Relaxed surfaces of Mg2Rh2B (Immm)

Miller indices refer to the conventional cell with roughly a = 8.3 Å, b = 5.7 Å, c = 3.0 Å. A slab's termination, or an adsorbate's site, needn't be the most stable one. Unless it was free, the lattice is the bulk crystal's, which may come from another functional.

A (100) slab (4 B, 8 Mg and 8 Rh atoms), relaxed in r2SCAN:
20
Lattice="3.015 0 0 0 5.6505 0 0 0 30.5066" pbc="T T F"
Mg 1.508 0 7.367
B 1.508 2.825 8.902
Rh 0 1.439 8.986
Rh 0 4.212 8.986
Mg 1.508 0 10.765
Mg 0 2.825 11.336
B 0 0 13.162
Rh 1.508 1.401 13.163
Rh 1.508 4.249 13.163
Mg 0 2.825 14.967
Mg 1.508 0 15.539
Rh 0 1.424 17.344
B 1.508 2.825 17.345
Rh 0 4.227 17.344
Mg 1.508 0 19.17
Mg 0 2.825 19.741
Rh 1.508 1.386 21.521
Rh 1.508 4.264 21.521
B 0 0 21.604
Mg 0 2.825 23.14
